Relaxed structures: P42/mnm SnO2(100) on R-3c TeO3(10-11)

3 cells of SnO2(100) on 2 of TeO3(10-11), with [010] along [1-210]; the film is strained by +2.8% and −4.9% in the plane and +0.9% along its normal. The learned potential PET-MAD placed the film on the substrate, for up to three pairs of terminations. DFT then relaxed up to 6 Å on each side of the interface, with the rest of the substrate held and the rest of the film rigid, and the same atoms of each slab alone.

The interface (102 O, 24 Sn and 18 Te atoms), relaxed in r2SCAN+rVV10:
144
Lattice="4.883 0 0 0 9.1396 0 0 0 51.2" pbc="T T F"
O 0.32 8.348 6.697
O 1.044 1.885 6.781
O 4.719 7.188 7.056
Te 0.057 0.927 7.948
Te 2.387 5.603 7.979
O 3.227 0.047 8.343
O 0.836 4.578 8.292
O 4.15 2.493 8.844
O 1.747 7.114 8.898
O 3.327 4.99 9.495
O 0.884 0.401 9.593
Te 0.007 3.897 9.956
Te 2.482 8.538 10.019
O 1.593 2.907 10.356
O 4.045 7.499 10.362
O 0.738 5.399 10.911
O 3.232 0.86 10.975
O 4.038 3.315 11.554
O 1.602 7.869 11.574
Te 2.45 2.299 12.008
Te 0.011 6.849 11.998
O 0.878 1.294 12.395
O 3.315 5.853 12.397
O 1.755 3.758 13.008
O 4.196 8.328 13.008
O 3.319 1.656 13.573
O 0.877 6.226 13.573
Te 0 0.656 14.014
Te 2.442 5.226 14.014
O 4.005 4.227 14.454
O 1.564 8.796 14.454
O 0.686 2.125 15.019
O 3.128 6.695 15.019
O 4.005 0.024 15.585
O 1.564 4.593 15.585
Te 0 3.594 16.025
Te 2.442 8.164 16.025
O 3.319 2.594 16.465
O 0.877 7.164 16.465
O 1.755 0.492 17.031
O 4.196 5.062 17.031
O 0.877 2.961 17.596
O 3.319 7.53 17.596
Te 2.442 1.961 18.036
Te 0 6.531 18.036
O 4.005 0.961 18.476
O 1.564 5.531 18.476
O 3.128 3.429 19.042
O 0.686 7.999 19.042
O 1.578 1.325 19.62
O 4.011 5.889 19.616
Te 0.012 0.331 20.058
Te 2.428 4.901 20.068
O 0.868 3.875 20.528
O 3.367 8.421 20.551
O 4.147 1.78 21.057
O 1.778 6.379 21.093
O 3.288 4.247 21.637
O 0.886 8.833 21.62
Te 4.835 3.23 22.093
Te 2.461 7.864 22.131
O 1.426 2.128 22.597
O 3.86 6.664 22.769
O 0.706 4.686 23.099
O 3.17 0.18 23.196
O 1.434 7.324 23.583
O 3.841 2.733 23.654
Te 2.328 1.63 24.234
Te 0.131 6.119 24.197
O 1.227 0.324 24.977
O 1.531 3.036 25.188
O 4.01 4.802 25.505
O 4.133 7.425 25.503
O 1.396 5.918 25.564
O 3.635 1.463 25.727
Sn 4.801 3.071 26.421
Sn 4.824 9.114 26.495
Sn 4.842 6.062 27.008
O 0.744 1.527 27.539
O 0.767 7.721 27.743
O 0.702 4.406 27.795
O 3.235 3.075 27.914
O 3.243 9.073 27.936
O 3.152 6.083 28.062
Sn 2.357 1.512 28.882
Sn 2.337 4.506 29.046
Sn 2.342 7.643 29.067
O 1.478 0.04 30.013
O 1.493 2.975 30.029
O 1.407 6.075 29.974
O 3.894 1.505 30.366
O 3.882 4.556 30.411
O 3.889 7.597 30.411
Sn 4.796 3.029 31.387
Sn 4.796 6.076 31.387
Sn 4.796 9.123 31.387
O 0.826 1.51 32.373
O 0.826 4.557 32.373
O 0.826 7.603 32.373
O 3.268 3.034 32.8
O 3.268 6.081 32.8
O 3.268 9.127 32.8
Sn 2.354 1.507 33.785
Sn 2.354 4.553 33.785
Sn 2.354 7.6 33.785
O 1.44 3.026 34.769
O 1.44 6.072 34.769
O 1.44 9.119 34.769
O 3.882 1.502 35.199
O 3.882 4.548 35.199
O 3.882 7.595 35.199
Sn 4.796 3.029 36.183
Sn 4.796 6.076 36.183
Sn 4.796 9.123 36.183
O 0.826 1.51 37.169
O 0.826 4.557 37.169
O 0.826 7.603 37.169
O 3.268 3.034 37.596
O 3.268 6.081 37.596
O 3.268 9.127 37.596
Sn 2.354 1.507 38.581
Sn 2.354 4.553 38.581
Sn 2.354 7.6 38.581
O 1.426 3.03 39.544
O 1.426 6.076 39.544
O 1.426 9.123 39.544
O 3.859 1.506 40.021
O 3.859 4.552 40.021
O 3.859 7.599 40.021
Sn 4.805 3.029 40.976
Sn 4.805 6.075 40.976
Sn 4.805 9.122 40.976
O 0.906 1.506 41.902
O 0.906 4.553 41.902
O 0.906 7.599 41.902
O 3.426 3.029 42.505
O 3.426 6.076 42.505
O 3.426 9.122 42.505
Sn 2.312 1.506 43.388
Sn 2.312 4.553 43.388
Sn 2.312 7.599 43.388
O 1.715 3.029 44.476
O 1.715 6.076 44.476
O 1.715 9.122 44.476

The strained slab of P42/mnm SnO2(100) alone (48 O and 24 Sn atoms), relaxed in r2SCAN+rVV10:
72
Lattice="4.883 0 0 0 9.1396 0 0 0 32" pbc="T T F"
O 4.131 1.501 6.519
O 4.132 4.548 6.519
O 4.131 7.594 6.519
Sn 4.733 3.024 7.604
Sn 4.733 6.071 7.604
Sn 4.733 9.117 7.604
O 0.976 1.501 8.478
O 0.976 4.548 8.478
O 0.976 7.594 8.478
O 3.336 3.024 9.089
O 3.336 6.071 9.089
O 3.336 9.117 9.089
Sn 2.345 1.501 10.009
Sn 2.345 4.548 10.009
Sn 2.345 7.594 10.009
O 1.398 3.024 10.965
O 1.398 6.071 10.964
O 1.398 9.118 10.964
O 3.846 1.501 11.444
O 3.846 4.548 11.444
O 3.846 7.594 11.444
Sn 4.78 3.024 12.404
Sn 4.78 6.071 12.404
Sn 4.78 9.117 12.404
O 0.81 1.505 13.39
O 0.81 4.551 13.39
O 0.81 7.598 13.39
O 3.252 3.029 13.817
O 3.252 6.075 13.817
O 3.252 9.122 13.817
Sn 2.338 1.501 14.802
Sn 2.338 4.548 14.802
Sn 2.338 7.594 14.802
O 1.423 3.02 15.786
O 1.423 6.067 15.786
O 1.423 9.113 15.786
O 3.865 1.497 16.216
O 3.865 4.543 16.216
O 3.865 7.59 16.216
Sn 4.78 3.024 17.2
Sn 4.78 6.071 17.2
Sn 4.78 9.117 17.2
O 0.81 1.505 18.186
O 0.81 4.551 18.186
O 0.81 7.598 18.186
O 3.252 3.029 18.613
O 3.252 6.075 18.613
O 3.252 9.122 18.613
Sn 2.338 1.501 19.598
Sn 2.338 4.548 19.598
Sn 2.338 7.594 19.598
O 1.41 3.024 20.562
O 1.41 6.071 20.562
O 1.41 9.117 20.562
O 3.842 1.5 21.038
O 3.842 4.547 21.038
O 3.842 7.594 21.038
Sn 4.788 3.024 21.994
Sn 4.788 6.07 21.994
Sn 4.788 9.117 21.994
O 0.89 1.501 22.919
O 0.89 4.547 22.919
O 0.89 7.594 22.919
O 3.41 3.024 23.522
O 3.41 6.07 23.522
O 3.41 9.117 23.522
Sn 2.295 1.501 24.405
Sn 2.295 4.547 24.405
Sn 2.295 7.594 24.405
O 1.698 3.024 25.493
O 1.698 6.07 25.493
O 1.698 9.117 25.493
